Relaxed structures from a DFT study of self-trapped holes (a peroxide at charge +2) in amorphous In-Ga-Zn oxide (In:Ga:Zn = 2:1:1)

They can include metastable forms and reference structures, such as a clean host or a free molecule. Learned potentials proposed many of the starting structures, and made any amorphous part.

A periodic cell (Ga18In36O99Zn18, charge +2), relaxed in r2SCAN:
171
Lattice="12.999 0 0 0 12.999 0 0 0 12.999" pbc="T T T"
O 5.514 10.417 0.026
Zn 0.864 1.055 0.102
O 7.515 7.333 0.057
In 7.522 9.397 0.091
O 1.41 2.886 0.154
In 10.312 4.613 0.294
In 6.639 0.356 0.42
O 9.629 9.443 0.356
O 0.641 10.219 0.494
O 7.975 11.697 0.461
In 3.468 2.521 0.67
O 8.325 4.923 0.675
In 0.556 4.673 0.805
O 10.835 12.247 0.832
In 10.59 1.288 0.945
In 6.518 3.649 0.9
In 2.331 11.617 0.918
O 4.555 4.342 1.126
In -0.001 8.13 1.118
O 5.324 1.615 1.369
O 11.731 3.292 1.42
O 12.206 6.165 1.5
Ga 7.996 6.506 1.627
O 8.499 0.981 1.721
Zn 3.697 8.07 1.723
O 0.694 12.815 1.665
In 12.254 11.178 1.898
O 1.864 7.713 1.973
Zn 5.504 10.734 2.079
Ga 8.416 12.124 2.24
O 7.49 9.101 2.342
O 3.831 11.825 2.254
O 9.617 6.904 2.368
In 9.671 9.055 2.424
O 11.789 9.165 2.431
O 1.63 4.801 2.72
O 2.925 1.946 2.771
O 6.628 12.131 2.773
O 7.363 3.777 2.851
O 6.653 6.481 2.908
O 4.792 9.101 2.878
Zn 4.691 0.836 3.117
O 10.939 1.3 3.065
Zn 1.362 0.71 3.225
Ga 11.833 2.904 3.238
O 9.646 11.181 3.165
In 11.298 6.255 3.408
Ga 1.748 6.555 3.404
In 8.159 2.006 3.547
Ga 6.298 8.239 3.541
Ga 2.122 3.35 3.716
O 0.462 2.393 4.026
Zn 3.494 11.067 3.983
O 12.44 11.319 4.036
O 11.121 4.32 4.076
Ga 7.021 5.07 4.106
O 0.136 6.848 4.217
O 6.217 1.524 4.327
O 3.23 6.846 4.416
In 10.796 12.736 4.459
O 9.807 8.806 4.575
O 1.965 12.645 4.647
O 8.635 0.182 4.675
O 4.505 12.518 4.815
O 2.548 9.742 4.891
Zn 11.492 9.73 4.921
Zn 8.911 10.517 5.024
In 6.554 12.452 5.019
O 9.09 2.849 5.224
O 2.894 3.692 5.309
O 5.673 4.63 5.285
O 8.264 5.766 5.313
O 5.953 7.906 5.347
O 7.075 10.434 5.322
Zn 3.865 5.353 5.424
In 1.019 10.998 5.51
Zn 5.543 2.72 5.681
O 10.95 6.463 5.774
Zn 9.231 7.448 5.812
In 3.716 8.31 5.915
Ga 3.179 0.199 6.018
Zn 0.01 2.008 5.972
In 10.179 4.451 5.999
Ga 12.709 7.083 5.996
O 10.434 11.225 5.96
O 11.697 0.617 6.13
O 12.754 8.923 6.14
In 8.516 1.362 6.493
Zn 6.729 6.433 6.498
O 1.586 1.301 6.847
O 4.3 1.539 6.784
Ga 6.672 9.406 6.791
O 11.958 3.372 7.049
Zn 2.741 2.821 7.052
O 7.05 12.841 7.103
O 6.896 2.496 7.219
O 0.735 6.162 7.157
O 3.834 6.41 7.162
O 2.733 11.823 7.178
O 7.972 8.073 7.255
O 4.914 9.444 7.263
O 0.038 11.382 7.333
Ga 11.295 12.184 7.382
O 9.135 4.415 7.817
O 2.337 8.835 7.78
O 9.777 0.575 7.906
Zn 0.493 9.494 7.866
O 6.39 5.426 8.082
Zn 11.253 1.942 8.213
Ga 7.399 3.919 8.222
In 5.675 0.989 8.401
In 1.267 12.87 8.436
O 2.544 4.09 8.474
In 0.032 4.67 8.451
In 2.262 6.894 8.52
O 7.298 10.329 8.508
In 3.577 10.432 8.532
In 4.504 4.844 8.592
In 8.498 12.092 8.624
O 10.338 11.02 8.656
O 12.21 0.296 9.004
O 11.241 5.457 9.218
O 5.152 2.896 9.257
In 8.32 8.652 9.367
O 4.707 12.17 9.431
Ga 9.703 4.467 9.608
O 12.836 9.097 9.577
O 2.459 0.996 9.782
O 10.437 2.713 9.837
O 0.39 3.141 9.846
Ga 11.216 9.87 9.753
O 1.88 11.258 9.819
O 7.23 0.257 9.895
O 0.869 6.167 9.875
O 7.906 3.573 9.989
Zn 5.346 7.525 10
O 3.96 6.236 10.112
O 10.217 8.38 10.109
In 2.397 2.966 10.31
O 7.166 7.228 10.281
O 4.85 9.421 10.276
In 6.295 11.122 10.346
Ga 11.596 12.856 10.681
In 11.417 6.735 10.801
In 8.659 1.769 10.893
Zn 5.881 3.233 10.992
O 2.296 8.404 11.025
In 3.258 12.506 10.982
O 9.764 12.922 10.995
O 8.012 10.158 11.108
O 9.463 5.593 11.227
O 11.757 11.035 11.178
In 11.957 2.942 11.29
In 0.857 9.974 11.272
Ga 1.379 6.878 11.464
O 3.866 3.386 11.675
Ga 7.684 6.073 11.675
Ga 3.845 9.104 11.841
O 6.202 4.97 11.935
O 12.31 0.988 11.975
O 12.795 7.781 12.037
O 12.027 4.875 12.103
O 2.941 10.692 12.17
O 6.989 2.109 12.271
In 9.75 11.223 12.308
O 5.513 11.734 12.311
In 4.149 5.538 12.405
O 9.992 2.621 12.464
O 2.044 5.729 12.674
O 2.754 0.45 12.791
O 4.365 7.713 12.937

A periodic cell (Ga18In36O99Zn18, charge +2), relaxed in HSE06:
171
Lattice="12.999 0 0 0 12.999 0 0 0 12.999" pbc="T T T"
O 5.565 10.444 0.039
Zn 0.859 1.052 0.109
O 7.547 7.341 0.057
In 7.538 9.406 0.1
O 1.396 2.878 0.277
In 10.25 4.506 0.263
In 6.645 0.369 0.423
O 9.621 9.477 0.359
O 0.658 10.226 0.447
O 7.997 11.744 0.48
In 3.459 2.521 0.666
O 8.32 4.911 0.72
In 0.556 4.687 0.806
O 10.886 12.27 0.815
In 6.502 3.664 0.908
In 2.341 11.621 0.882
In 10.556 1.28 0.996
O 4.542 4.337 1.089
In 0.031 8.139 1.089
O 5.318 1.615 1.357
O 11.66 3.282 1.441
O 12.286 6.191 1.52
Ga 8.033 6.524 1.629
Zn 3.714 8.053 1.692
O 0.723 12.793 1.671
O 8.496 0.991 1.769
In 12.28 11.185 1.886
O 1.877 7.734 1.974
Zn 5.476 10.741 2.079
O 3.797 11.794 2.248
O 7.529 9.08 2.343
Ga 8.389 12.133 2.272
O 9.652 6.918 2.37
In 9.704 9.065 2.419
O 11.804 9.192 2.351
O 1.633 4.821 2.729
O 2.938 1.954 2.78
O 4.818 9.074 2.846
O 6.611 12.125 2.795
O 7.323 3.761 2.861
O 6.683 6.48 2.899
Zn 4.7 0.87 3.127
O 10.973 1.273 3.085
Zn 1.384 0.715 3.225
Ga 11.829 2.893 3.248
O 9.644 11.193 3.16
In 11.323 6.223 3.377
Ga 1.732 6.578 3.402
Ga 6.314 8.233 3.525
In 8.132 2.013 3.57
Ga 2.12 3.362 3.704
O 0.467 2.401 4.023
Zn 3.463 11.104 3.994
O 12.425 11.3 4.038
O 11.134 4.316 4.088
Ga 7.017 5.074 4.101
O 0.118 6.862 4.215
O 6.215 1.525 4.347
O 3.194 6.863 4.446
In 10.793 12.726 4.468
O 9.812 8.817 4.571
O 8.625 0.18 4.678
O 1.962 12.642 4.661
O 4.499 12.54 4.815
O 2.551 9.763 4.92
Zn 11.472 9.744 4.99
Zn 8.903 10.522 4.996
In 6.538 12.457 5.032
O 9.097 2.838 5.225
O 2.909 3.694 5.287
O 5.673 4.64 5.28
O 8.259 5.762 5.309
O 5.961 7.92 5.333
O 7.079 10.46 5.35
Zn 3.863 5.363 5.415
In 1.002 11 5.493
Zn 5.547 2.73 5.695
O 10.939 6.447 5.786
Zn 9.233 7.446 5.8
In 3.723 8.324 5.909
Ga 3.18 0.198 6.033
Zn 0.006 2.008 5.975
In 10.172 4.448 5.993
Ga 12.688 7.072 5.991
O 10.419 11.237 5.97
O 11.693 0.613 6.131
O 12.744 8.903 6.165
In 8.514 1.353 6.487
Zn 6.734 6.436 6.496
O 1.589 1.301 6.844
O 4.31 1.532 6.797
Ga 6.67 9.406 6.788
Zn 2.749 2.821 7.02
O 11.951 3.375 7.064
O 0.714 6.13 7.135
O 7.046 12.848 7.104
O 6.911 2.491 7.217
O 3.865 6.413 7.162
O 2.747 11.833 7.201
O 7.967 8.084 7.256
O 4.913 9.449 7.255
O 0.046 11.378 7.312
Ga 11.299 12.186 7.387
O 9.154 4.399 7.821
O 2.351 8.82 7.795
O 9.763 0.576 7.9
Zn 0.51 9.49 7.872
O 6.41 5.405 8.075
Zn 11.241 1.934 8.211
Ga 7.417 3.905 8.223
In 5.689 0.991 8.402
O 2.612 4.084 8.448
In 2.265 6.855 8.449
In 1.264 12.864 8.421
In 12.981 4.697 8.465
O 7.294 10.333 8.52
In 3.584 10.431 8.528
In 4.539 4.849 8.61
In 8.492 12.088 8.608
O 10.332 11.028 8.657
O 12.207 0.279 8.986
O 5.184 2.89 9.266
O 11.227 5.473 9.282
In 8.303 8.665 9.369
O 4.713 12.172 9.449
Ga 9.703 4.445 9.614
O 12.826 9.136 9.581
O 2.44 0.991 9.765
O 0.928 6.15 9.823
Ga 11.199 9.876 9.76
O 1.88 11.263 9.813
O 7.242 0.248 9.884
O 10.458 2.71 9.851
O 0.416 3.194 9.853
O 7.931 3.545 9.982
Zn 5.337 7.542 10.007
O 3.989 6.218 10.125
O 10.193 8.389 10.104
In 2.425 2.963 10.243
O 7.161 7.238 10.274
O 4.831 9.426 10.27
In 6.291 11.126 10.358
Ga 11.595 12.853 10.671
In 8.659 1.746 10.889
In 11.305 6.733 10.877
Zn 5.881 3.221 11.011
In 3.244 12.515 10.959
O 9.77 12.921 10.998
O 2.246 8.417 11.068
O 7.992 10.162 11.12
O 9.424 5.574 11.245
O 11.739 11.039 11.177
In 11.983 2.928 11.278
In 0.85 10 11.251
Ga 1.34 6.868 11.424
O 3.832 3.372 11.663
Ga 7.653 6.091 11.672
Ga 3.816 9.095 11.822
O 12.368 0.989 11.91
O 6.199 4.965 11.943
O 12.749 7.724 12.026
O 11.977 4.829 12.137
O 2.982 10.712 12.152
O 6.999 2.106 12.281
In 9.754 11.253 12.33
O 5.561 11.725 12.335
In 4.121 5.524 12.371
O 9.984 2.546 12.461
O 2.018 5.725 12.637
O 2.749 0.452 12.766
O 4.356 7.701 12.897

A periodic cell (Ga18In36O99Zn18, charge +1, net moment 1 μB), relaxed in r2SCAN:
171
Lattice="12.999 0 0 0 12.999 0 0 0 12.999" pbc="T T T"
O 1.406 2.935 0.001
O 4.33 7.664 0.009
Zn 0.851 1.088 0.091
O 7.536 7.294 0.055
In 7.5 9.351 0.069
O 5.472 10.019 0.079
In 6.569 0.375 0.282
In 10.279 4.612 0.302
O 9.595 9.444 0.346
O 7.879 11.685 0.425
O 0.655 10.244 0.508
In 3.467 2.512 0.657
O 8.314 4.887 0.748
In 0.553 4.684 0.794
O 10.798 12.229 0.823
In 10.564 1.271 0.938
In 6.506 3.639 0.911
In 2.326 11.676 0.932
O 4.536 4.332 1.117
In 0.03 8.153 1.114
O 5.331 1.62 1.364
O 11.747 3.31 1.416
O 12.257 6.193 1.523
Ga 7.982 6.503 1.649
O 8.476 0.964 1.705
O 0.659 12.847 1.661
Zn 3.727 8.06 1.803
Zn 5.49 10.714 1.933
In 12.244 11.188 1.883
O 1.877 7.73 2.005
Ga 8.352 12.11 2.202
O 9.633 6.886 2.342
O 3.835 11.826 2.274
O 7.508 9.038 2.358
In 9.675 9.044 2.411
O 11.787 9.174 2.407
O 2.9 1.954 2.744
O 1.634 4.794 2.715
O 6.593 12.049 2.795
O 7.288 3.756 2.884
O 6.629 6.487 2.923
O 10.973 1.28 3.032
O 4.781 9.151 2.974
Zn 4.68 0.732 3.062
O 9.607 11.173 3.133
Zn 1.335 0.729 3.22
Ga 11.822 2.905 3.234
In 11.304 6.256 3.407
Ga 1.736 6.547 3.412
In 8.093 1.976 3.527
Ga 6.314 8.263 3.587
Ga 2.118 3.345 3.726
O 0.449 2.41 4.037
Zn 3.631 10.894 3.968
O 12.45 11.313 4.03
O 11.109 4.322 4.07
Ga 6.986 5.074 4.117
O 0.133 6.837 4.243
O 6.158 1.457 4.297
O 3.228 6.833 4.418
In 10.782 12.721 4.427
O 8.626 0.165 4.642
O 9.844 8.786 4.564
O 1.951 12.729 4.667
O 2.526 9.718 4.912
Zn 11.519 9.734 4.932
O 4.506 12.392 4.859
Zn 8.917 10.49 4.994
In 6.558 12.399 5.006
O 9.113 2.811 5.165
O 2.866 3.68 5.333
O 5.649 4.602 5.291
O 8.259 5.764 5.302
O 7.086 10.371 5.315
Zn 3.852 5.335 5.435
O 5.949 7.872 5.375
In 1.058 11.06 5.511
Zn 5.535 2.689 5.643
O 10.939 6.436 5.794
Zn 9.243 7.449 5.818
In 3.709 8.287 5.943
O 10.425 11.219 5.945
Ga 3.203 0.172 6.01
Zn 0.014 1.992 5.983
In 10.137 4.432 5.988
Ga 12.688 7.068 6.019
O 11.697 0.6 6.093
O 12.722 8.896 6.182
In 8.563 1.338 6.465
Zn 6.762 6.428 6.528
O 4.296 1.524 6.769
Ga 6.684 9.399 6.822
O 1.566 1.314 6.91
O 6.924 2.457 7.135
Zn 2.742 2.811 7.096
O 11.941 3.363 7.053
O 7.102 12.807 7.063
O 0.73 6.144 7.169
O 3.804 6.391 7.167
O 2.701 11.805 7.16
O 7.998 8.069 7.266
O 4.923 9.405 7.289
O 0.045 11.394 7.332
Ga 11.305 12.179 7.365
O 9.079 4.353 7.797
O 2.348 8.832 7.803
O 9.814 0.556 7.893
Zn 0.51 9.513 7.857
O 6.392 5.422 8.087
Zn 11.273 1.936 8.236
In 5.713 0.962 8.347
Ga 7.311 3.847 8.252
O 2.565 4.062 8.542
In 12.993 4.674 8.455
In 2.248 6.89 8.532
O 7.301 10.328 8.512
In 3.599 10.45 8.537
In 1.305 12.885 8.486
In 4.5 4.864 8.619
In 8.514 12.076 8.61
O 10.364 11.011 8.66
O 12.234 0.301 9.029
O 5.364 2.965 9.169
O 11.206 5.475 9.21
O 4.753 12.179 9.271
In 8.339 8.678 9.382
Ga 9.671 4.469 9.575
O 12.9 9.155 9.6
O 7.287 0.319 9.83
O 2.512 1.03 9.835
O 10.431 2.719 9.835
O 0.336 3.15 9.848
Ga 11.258 9.88 9.776
O 1.964 11.309 9.843
O 0.851 6.191 9.896
O 7.93 3.607 10.006
Zn 5.317 7.595 9.994
O 3.953 6.276 10.112
O 10.247 8.388 10.108
O 7.143 7.275 10.283
O 4.845 9.471 10.304
In 2.306 2.984 10.414
In 6.281 11.182 10.395
Ga 11.592 12.855 10.695
In 11.41 6.723 10.826
In 8.658 1.782 10.874
Zn 5.885 3.245 10.992
In 3.421 12.572 11.021
O 9.761 12.933 11.007
O 2.352 8.446 11.132
O 8.022 10.185 11.093
O 9.445 5.601 11.235
O 11.762 11.046 11.203
In 11.921 2.951 11.313
In 0.94 10.034 11.283
Ga 1.396 6.928 11.474
O 3.902 3.387 11.638
Ga 7.665 6.083 11.641
O 6.195 4.987 11.932
O 12.281 0.998 11.996
O 12.792 7.784 12.045
Ga 3.942 9.18 11.958
O 5.374 12.238 11.987
O 11.992 4.892 12.114
O 2.957 10.752 12.204
O 7.01 2.171 12.264
In 9.704 11.223 12.297
In 4.147 5.542 12.409
O 9.983 2.625 12.472
O 2.039 5.728 12.653
O 2.727 0.511 12.827

A periodic cell (Ga18In36O99Zn18, charge +1, net moment 1 μB), relaxed in HSE06:
171
Lattice="12.999 0 0 0 12.999 0 0 0 12.999" pbc="T T T"
Zn 0.846 1.072 0.111
O 7.577 7.3 0.053
In 7.528 9.352 0.083
O 5.477 9.986 0.119
In 6.519 0.372 0.234
O 1.384 2.906 0.247
In 10.231 4.507 0.267
O 9.592 9.494 0.361
O 7.864 11.731 0.436
O 0.655 10.243 0.463
In 3.451 2.508 0.668
In 0.552 4.704 0.806
O 8.31 4.879 0.756
O 10.836 12.259 0.813
In 6.499 3.634 0.922
In 2.334 11.666 0.894
In 10.531 1.276 0.994
O 4.541 4.321 1.089
In 0.041 8.16 1.085
O 5.327 1.616 1.353
O 11.648 3.296 1.446
O 12.306 6.211 1.536
Ga 8.023 6.506 1.644
Zn 3.721 8.035 1.746
O 0.69 12.807 1.677
O 8.486 0.98 1.752
In 12.258 11.191 1.875
O 1.872 7.739 1.993
Zn 5.469 10.7 2.018
Ga 8.319 12.134 2.219
O 11.787 9.195 2.335
O 3.812 11.797 2.254
O 9.655 6.905 2.363
O 7.53 9.019 2.354
In 9.692 9.061 2.419
O 1.629 4.82 2.734
O 2.93 1.952 2.778
O 6.582 12.048 2.837
O 7.3 3.742 2.883
O 6.664 6.462 2.905
O 4.795 9.077 2.922
Zn 4.71 0.786 3.086
O 10.992 1.262 3.07
O 9.589 11.193 3.125
Zn 1.366 0.727 3.223
Ga 11.821 2.893 3.249
In 11.324 6.229 3.379
Ga 1.717 6.575 3.412
Ga 6.312 8.221 3.55
In 8.112 1.985 3.556
Ga 2.118 3.357 3.707
O 0.46 2.406 4.029
Zn 3.505 11.04 3.99
O 12.423 11.291 4.039
O 11.144 4.322 4.095
Ga 7.002 5.063 4.112
O 0.11 6.865 4.236
O 6.197 1.48 4.324
O 3.19 6.855 4.443
In 10.781 12.713 4.449
O 9.83 8.809 4.569
O 8.63 0.173 4.671
O 1.963 12.67 4.654
O 4.501 12.48 4.843
O 2.533 9.75 4.928
Zn 11.484 9.746 5.009
Zn 8.902 10.516 4.967
In 6.545 12.422 5.03
O 9.117 2.819 5.194
O 2.879 3.697 5.3
O 5.656 4.609 5.276
O 8.257 5.76 5.305
O 5.955 7.884 5.346
Zn 3.859 5.352 5.416
O 7.086 10.422 5.361
In 1.022 11.04 5.512
Zn 5.548 2.7 5.666
O 10.931 6.435 5.807
Zn 9.239 7.45 5.809
In 3.729 8.314 5.912
Ga 3.186 0.184 6.028
Zn 0.015 1.993 5.985
In 10.157 4.439 5.988
Ga 12.677 7.063 6.014
O 10.409 11.232 5.966
O 11.707 0.592 6.105
O 12.719 8.887 6.205
In 8.547 1.342 6.475
Zn 6.754 6.447 6.513
O 4.308 1.527 6.777
Ga 6.689 9.418 6.832
O 1.587 1.296 6.884
Zn 2.752 2.814 7.033
O 11.96 3.366 7.074
O 0.719 6.123 7.147
O 7.088 12.833 7.077
O 6.93 2.474 7.172
O 3.85 6.401 7.156
O 2.706 11.807 7.163
O 7.986 8.085 7.271
O 4.926 9.412 7.273
O 0.046 11.382 7.33
Ga 11.307 12.183 7.38
O 9.134 4.372 7.805
O 2.363 8.823 7.804
O 9.8 0.566 7.89
Zn 0.524 9.497 7.878
O 6.417 5.407 8.07
Zn 11.267 1.928 8.229
Ga 7.38 3.874 8.228
In 5.708 0.973 8.366
O 2.619 4.068 8.472
In 12.983 4.697 8.474
In 2.271 6.863 8.464
O 7.306 10.34 8.53
In 3.608 10.452 8.52
In 1.306 12.863 8.474
In 4.54 4.863 8.609
In 8.506 12.087 8.603
O 10.352 11.027 8.671
O 12.237 0.287 9.015
O 5.285 2.93 9.213
O 11.221 5.48 9.274
O 4.763 12.166 9.26
In 8.32 8.691 9.391
Ga 9.695 4.452 9.592
O 12.878 9.185 9.614
O 7.296 0.319 9.83
O 2.521 0.991 9.804
O 10.461 2.719 9.848
O 0.92 6.173 9.836
Ga 11.234 9.89 9.791
O 1.973 11.3 9.834
O 0.404 3.196 9.869
O 7.948 3.579 9.981
Zn 5.32 7.587 9.999
O 3.981 6.248 10.102
O 10.219 8.399 10.111
In 2.404 2.959 10.273
O 7.149 7.272 10.278
O 4.835 9.46 10.297
In 6.271 11.19 10.404
Ga 11.593 12.853 10.688
In 8.66 1.768 10.871
In 11.315 6.724 10.888
Zn 5.877 3.238 11.002
In 3.434 12.559 11.011
O 9.765 12.934 11.006
O 2.296 8.436 11.136
O 7.99 10.188 11.119
O 9.42 5.581 11.242
O 11.739 11.053 11.207
In 11.967 2.935 11.295
In 0.936 10.052 11.262
Ga 1.361 6.899 11.434
Ga 7.642 6.088 11.643
O 3.849 3.374 11.65
O 12.342 0.999 11.936
O 6.185 4.984 11.926
Ga 3.888 9.14 11.906
O 12.753 7.715 12.035
O 5.357 12.226 11.975
O 11.958 4.842 12.145
O 2.97 10.734 12.186
O 7.015 2.174 12.271
In 9.696 11.266 12.322
In 4.121 5.521 12.385
O 9.983 2.552 12.457
O 2.018 5.718 12.627
O 2.717 0.498 12.802
O 4.333 7.652 12.949
